Relaxed point defects in SrZr2CN2 (P-3m1)

Each is one defect in a periodic cell, named by the atoms that it adds and removes. Nearby atoms may have rearranged, and its site needn't be the most stable one. Unless it was free, the lattice is the bulk crystal's, which may come from another functional.

Cu in place of one Sr atom (C18CuN36Sr17Zr36), relaxed in r2SCAN:
108
Lattice="-10.0633 0 0 5.0316 -8.715 0 0 0 17.3151" pbc="T T T"
Zr -3.33 -5.796 0.033
Zr 3.33 -5.796 0.033
Zr 0 -0.028 0.033
N -5.032 -6.778 1.22
N -1.67 -6.776 1.191
N 1.67 -6.776 1.191
N -6.714 -3.868 1.191
N -3.349 -3.868 1.191
N 0 -3.873 1.181
N -8.384 -0.976 1.191
N -5.032 -0.968 1.163
N -1.679 -0.976 1.191
Sr 0 -7.751 2.95
Sr -6.705 -1.935 2.95
Sr -3.358 -1.935 2.95
Sr -3.351 -7.748 2.965
Sr 3.351 -7.748 2.965
Sr -5.032 -4.838 2.965
Sr -1.672 -4.839 2.958
Sr 1.672 -4.839 2.958
Sr 0 -1.943 2.958
N -5.032 -8.713 4.736
N -1.68 -8.713 4.733
N 1.68 -8.713 4.733
N -6.707 -5.811 4.736
N -3.356 -5.811 4.736
N 0 -5.811 4.737
N -5.032 -2.909 4.733
N -1.678 -2.905 4.737
N 1.678 -2.905 4.737
Zr -5.032 -6.778 5.908
Zr -1.675 -6.78 5.91
Zr 1.675 -6.78 5.91
Zr -6.709 -3.871 5.91
Zr -3.354 -3.871 5.91
Zr 0 -3.873 5.912
Zr -8.384 -0.97 5.91
Zr -5.032 -0.968 5.92
Zr -1.679 -0.97 5.91
C 0 -7.751 7.281
C -3.355 -7.747 7.293
C 3.355 -7.747 7.293
C -5.032 -4.842 7.293
C -1.68 -4.843 7.285
C 1.68 -4.843 7.285
C -6.705 -1.934 7.281
C -3.358 -1.934 7.281
C 0 -1.933 7.285
Zr -3.354 -5.81 8.645
Zr 3.354 -5.81 8.645
Zr 0 -0.001 8.645
Zr -1.681 -8.713 8.661
Zr 1.681 -8.713 8.661
Zr 0 -5.813 8.654
Zr -8.384 -2.904 8.654
Zr -5.032 -2.909 8.661
Zr -1.68 -2.904 8.654
C -5.032 -6.778 10.002
C -1.668 -6.782 9.986
C 1.668 -6.782 9.986
C -6.711 -3.864 9.986
C -3.353 -3.864 9.986
C 0 -3.873 9.968
C -8.379 -0.975 9.986
C -5.032 -0.968 10.011
C -1.685 -0.975 9.986
Zr -3.378 -7.733 11.409
Zr 0 -7.744 11.403
Zr 3.378 -7.733 11.409
Zr -5.032 -4.868 11.409
Zr -1.68 -4.843 11.386
Zr 1.68 -4.843 11.386
Zr -6.711 -1.938 11.403
Zr -3.352 -1.938 11.403
Zr 0 -1.934 11.386
N -3.312 -5.785 12.459
N 3.312 -5.785 12.459
N 0 -0.049 12.459
N -1.686 -8.71 12.558
N 1.686 -8.71 12.558
N 0 -5.811 12.558
N -8.385 -2.905 12.558
N -5.032 -2.915 12.558
N -1.678 -2.905 12.558
Sr -1.783 -6.769 14.34
Sr 1.783 -6.769 14.34
Sr -6.664 -3.969 14.34
Sr -3.399 -3.969 14.34
Sr 0 -3.873 14.337
Sr -5.032 -0.968 14.348
Sr -8.447 -0.882 14.34
Sr -1.616 -0.882 14.34
Cu -5.032 -6.778 15.443
N -3.36 -7.744 16.146
N 0 -7.744 16.105
N 3.36 -7.744 16.146
N -5.032 -4.848 16.146
N -1.682 -4.844 16.126
N 1.682 -4.844 16.126
N -6.711 -1.938 16.105
N -3.352 -1.938 16.105
N 0 -1.932 16.126
Zr 0 -5.81 17.296
Zr -5.032 -2.906 17.294
Zr -1.677 -2.905 17.296
Zr 1.677 -2.905 17.296
Zr -6.71 0 17.294
Zr -3.354 0 17.294

Cu in place of one Zr atom (C18CuN36Sr18Zr35), relaxed in r2SCAN:
108
Lattice="-10.0633 0 0 5.0316 -8.715 0 0 0 17.3151" pbc="T T T"
Zr -5.029 -8.711 0.008
Zr -1.682 -8.709 0.009
Zr 1.687 -8.709 0.009
Zr -6.704 -5.81 0.008
Zr -3.356 -5.811 0.008
Zr -5.029 -2.913 0.009
N 0.002 -3.872 1.134
N -5.029 -6.777 1.192
N -1.673 -6.779 1.189
N 1.678 -6.779 1.189
N -6.706 -3.87 1.189
N -3.353 -3.869 1.189
N -8.382 -0.968 1.189
N -5.029 -0.967 1.205
N -1.677 -0.968 1.189
Sr 0.002 -7.738 2.948
Sr -1.644 -4.823 2.926
Sr 1.648 -4.823 2.925
Sr 0.002 -1.972 2.925
Sr -6.713 -1.939 2.948
Sr -3.346 -1.939 2.948
Sr -3.394 -7.722 3.024
Sr 3.398 -7.721 3.024
Sr -5.03 -4.889 3.024
N -1.689 -8.705 4.748
N 1.695 -8.705 4.748
N -3.153 -5.693 4.653
N 3.156 -5.693 4.652
N -5.029 -2.92 4.748
N 0.002 -0.23 4.653
N 0.002 -5.799 4.772
N -1.667 -2.908 4.772
N 1.671 -2.908 4.772
Zr -1.714 -6.745 5.869
Zr 1.717 -6.745 5.868
Zr -6.716 -3.921 5.869
Zr -3.344 -3.922 5.869
Zr 0.001 -3.872 5.898
Zr -8.431 -0.95 5.869
Zr -5.03 -0.967 5.913
Zr -1.628 -0.95 5.868
Cu -5.028 -6.776 6.54
C 0.003 -7.756 7.317
C -1.683 -4.845 7.311
C 1.688 -4.845 7.311
C -6.696 -1.929 7.317
C -3.361 -1.929 7.317
C 0.003 -1.926 7.311
C -3.333 -7.756 7.352
C 3.339 -7.755 7.351
C -5.029 -4.818 7.352
Zr -1.682 -8.71 8.629
Zr 1.687 -8.71 8.629
Zr 0.002 -5.814 8.636
Zr -8.38 -2.902 8.636
Zr -5.03 -2.912 8.629
Zr -1.679 -2.901 8.636
Zr -5.029 -8.713 8.65
Zr -6.706 -5.809 8.65
Zr -3.353 -5.809 8.651
C -5.029 -6.777 10.022
C -1.669 -6.773 10.021
C 1.675 -6.773 10.021
C -6.712 -3.869 10.021
C -3.346 -3.869 10.021
C 0.003 -3.872 10.017
C -8.383 -0.973 10.021
C -5.029 -0.967 10.012
C -1.674 -0.973 10.021
Zr -3.353 -7.745 11.398
Zr 0.002 -7.74 11.392
Zr 3.357 -7.745 11.398
Zr -5.03 -4.842 11.398
Zr -1.675 -4.84 11.387
Zr 1.679 -4.84 11.387
Zr -6.712 -1.938 11.392
Zr -3.348 -1.938 11.392
Zr 0.002 -1.936 11.387
N -5.029 -8.711 12.571
N -1.675 -8.713 12.565
N 1.68 -8.713 12.565
N -6.704 -5.81 12.571
N -3.354 -5.81 12.571
N 0.003 -5.811 12.572
N -8.381 -2.902 12.572
N -5.029 -2.904 12.565
N -1.677 -2.902 12.572
Sr 0.002 -3.872 14.337
Sr -5.029 -6.777 14.359
Sr -1.677 -6.779 14.353
Sr 1.681 -6.779 14.353
Sr -6.704 -3.873 14.352
Sr -3.355 -3.873 14.353
Sr -8.383 -0.965 14.353
Sr -5.029 -0.967 14.36
Sr -1.676 -0.965 14.353
N -3.353 -7.745 16.129
N 0.002 -7.747 16.117
N 3.357 -7.745 16.129
N -5.029 -4.841 16.129
N -1.68 -4.844 16.112
N 1.685 -4.843 16.112
N -6.705 -1.935 16.117
N -3.354 -1.935 16.117
N 0.003 -1.929 16.112
Zr 0.002 -5.81 17.294
Zr -8.383 -2.903 17.293
Zr -1.676 -2.904 17.294

Cu in place of one C atom (C17CuN36Sr18Zr36), relaxed in r2SCAN:
108
Lattice="-10.0633 0 0 5.0316 -8.715 0 0 0 17.3151" pbc="T T T"
Zr -5.032 -8.712 0.008
Zr -1.681 -8.713 0.008
Zr 1.681 -8.713 0.008
Zr -6.706 -5.811 0.008
Zr -3.357 -5.811 0.008
Zr 0 -5.806 0.012
Zr -5.032 -2.909 0.008
Zr -1.674 -2.907 0.012
Zr 1.674 -2.907 0.012
N -5.032 -6.778 1.183
N -1.673 -6.779 1.191
N 1.673 -6.779 1.191
N -6.71 -3.869 1.191
N -3.353 -3.869 1.191
N 0 -3.873 1.183
N -8.383 -0.972 1.191
N -5.032 -0.968 1.199
N -1.68 -0.972 1.191
Sr 0 -7.752 2.952
Sr -3.362 -7.742 2.971
Sr 3.362 -7.742 2.971
Sr -5.032 -4.85 2.971
Sr -1.682 -4.844 2.959
Sr 1.682 -4.844 2.959
Sr -6.705 -1.934 2.952
Sr -3.359 -1.934 2.952
Sr 0 -1.931 2.959
N -1.694 -8.706 4.736
N 1.694 -8.706 4.736
N -3.346 -5.805 4.717
N 0 -5.795 4.742
N 3.346 -5.805 4.717
N -5.032 -2.924 4.736
N -1.664 -2.912 4.742
N 1.664 -2.912 4.742
N 0 -0.009 4.717
Zr -5.032 -6.778 5.934
Zr -1.665 -6.797 5.892
Zr 1.665 -6.797 5.892
Zr -6.699 -3.853 5.892
Zr -3.365 -3.853 5.892
Zr 0 -3.873 5.878
Zr -8.364 -0.969 5.892
Zr -1.7 -0.969 5.892
Zr -5.032 -0.968 5.953
C 0 -7.752 7.277
C -3.363 -7.742 7.299
C 3.363 -7.742 7.299
C -5.032 -4.851 7.299
C -1.678 -4.842 7.297
C 1.678 -4.842 7.297
C -6.705 -1.934 7.277
C -3.359 -1.934 7.277
C 0 -1.936 7.297
Zr -3.22 -5.732 8.543
Zr 3.22 -5.732 8.543
Zr 0 -0.155 8.543
Zr -1.683 -8.712 8.656
Zr 1.683 -8.712 8.656
Zr 0 -5.813 8.655
Zr -8.384 -2.904 8.655
Zr -5.032 -2.912 8.656
Zr -1.679 -2.904 8.655
Cu -5.032 -6.778 9.969
C -1.67 -6.776 10.023
C 1.67 -6.776 10.023
C -6.714 -3.868 10.023
C -3.349 -3.868 10.023
C 0 -3.873 10.019
C -8.384 -0.976 10.023
C -5.032 -0.968 10.03
C -1.679 -0.976 10.023
Zr 0 -7.73 11.365
Zr -1.673 -4.839 11.384
Zr 1.673 -4.839 11.384
Zr -6.723 -1.945 11.365
Zr -3.34 -1.945 11.365
Zr 0 -1.941 11.384
Zr -3.232 -7.817 11.522
Zr 3.232 -7.817 11.522
Zr -5.032 -4.701 11.522
N -5.032 -8.689 12.571
N -1.689 -8.708 12.594
N 1.689 -8.708 12.594
N -6.686 -5.823 12.571
N -3.377 -5.823 12.571
N 0 -5.812 12.586
N -8.385 -2.904 12.586
N -5.032 -2.919 12.594
N -1.679 -2.904 12.586
Sr 0 -3.873 14.337
Sr -5.032 -6.778 14.361
Sr -1.664 -6.76 14.389
Sr 1.664 -6.76 14.389
Sr -6.731 -3.871 14.389
Sr -3.332 -3.871 14.389
Sr -8.395 -0.989 14.389
Sr -5.032 -0.968 14.383
Sr -1.668 -0.989 14.389
N 0 -7.75 16.12
N -3.351 -7.749 16.13
N 3.351 -7.749 16.13
N -5.032 -4.838 16.13
N -1.678 -4.842 16.128
N 1.678 -4.842 16.128
N -6.706 -1.935 16.12
N -3.358 -1.935 16.12
N 0 -1.935 16.128

Cu in place of one N atom (C18CuN35Sr18Zr36), relaxed in r2SCAN:
108
Lattice="-10.0633 0 0 5.0316 -8.715 0 0 0 17.3151" pbc="T T T"
Zr -5.032 -2.905 0.012
N -5.032 -6.78 1.185
N -1.663 -6.77 1.178
N 1.663 -6.77 1.178
N -6.708 -3.873 1.184
N -3.355 -3.873 1.184
N 0 -3.89 1.178
N -8.388 -0.967 1.185
N -5.032 -0.969 1.184
N -1.676 -0.967 1.185
Sr -3.257 -7.691 2.813
Sr 3.257 -7.691 2.813
Sr 0 -2.049 2.813
Sr 0 -7.751 2.969
Sr -5.032 -4.847 2.972
Sr -1.681 -4.839 2.969
Sr 1.681 -4.839 2.969
Sr -6.713 -1.934 2.972
Sr -3.35 -1.934 2.972
N 0 -5.81 4.721
N -5.032 -2.905 4.74
Cu 0 0 4.654
N -6.691 -5.789 4.761
N -3.372 -5.789 4.761
N -8.358 -2.9 4.761
N -1.705 -2.9 4.761
N -6.699 -0.026 4.761
N -3.364 -0.026 4.761
Zr -1.684 -6.782 5.941
Zr 1.684 -6.782 5.941
Zr -6.717 -3.878 5.925
Zr -3.347 -3.878 5.925
Zr 0 -3.865 5.941
Zr -5.032 -0.959 5.925
Zr -5.032 -6.576 6.037
Zr -8.211 -1.07 6.037
Zr -1.853 -1.07 6.037
C -3.357 -7.748 7.285
C 0 -7.738 7.308
C 3.357 -7.748 7.285
C -5.032 -4.828 7.315
C -1.67 -4.846 7.308
C 1.67 -4.846 7.308
C -6.697 -1.944 7.315
C -3.366 -1.944 7.315
C 0 -1.933 7.285
Zr 0 0 8.625
Zr -1.662 -8.7 8.699
Zr 1.662 -8.7 8.699
Zr -3.334 -5.804 8.699
Zr 0 -5.81 8.656
Zr 3.334 -5.804 8.699
Zr -5.032 -2.905 8.705
Zr -1.672 -2.926 8.699
Zr 1.672 -2.926 8.699
C -5.032 -6.775 10.034
C -1.686 -6.783 10.023
C 1.686 -6.783 10.023
C -6.708 -3.873 10.016
C -3.355 -3.873 10.016
C 0 -3.863 10.023
C -8.383 -0.97 10.034
C -5.032 -0.969 10.016
C -1.68 -0.97 10.034
Zr -3.363 -7.751 11.384
Zr 3.363 -7.751 11.384
Zr 0 -7.744 11.41
Zr -5.032 -4.851 11.405
Zr -1.675 -4.843 11.41
Zr 1.675 -4.843 11.41
Zr -6.717 -1.932 11.405
Zr -3.347 -1.932 11.405
Zr 0 -1.927 11.384
N -6.711 -5.8 12.585
N -3.352 -5.8 12.585
N 0 -5.81 12.567
N -8.379 -2.912 12.585
N -5.032 -2.905 12.584
N -1.685 -2.912 12.585
N -6.699 -0.003 12.585
N -3.364 -0.003 12.585
N 0 0 12.581
Sr -5.032 -6.781 14.33
Sr -1.68 -6.78 14.336
Sr 1.68 -6.78 14.336
Sr -6.703 -3.87 14.33
Sr -3.361 -3.87 14.33
Sr 0 -3.871 14.336
Sr -8.389 -0.967 14.33
Sr -5.032 -0.975 14.33
Sr -1.675 -0.967 14.33
N 0 -7.753 16.119
N -3.352 -7.746 16.116
N 3.352 -7.746 16.116
N -5.032 -4.846 16.128
N -1.682 -4.839 16.119
N 1.682 -4.839 16.119
N -6.713 -1.934 16.128
N -3.351 -1.934 16.128
N 0 -1.939 16.116
Zr -6.705 -5.795 17.28
Zr -3.358 -5.795 17.28
Zr 0 -5.81 17.306
Zr -8.371 -2.909 17.28
Zr -1.692 -2.909 17.28
Zr -6.698 -0.011 17.28
Zr -3.365 -0.011 17.28
Zr 0 0 17.289
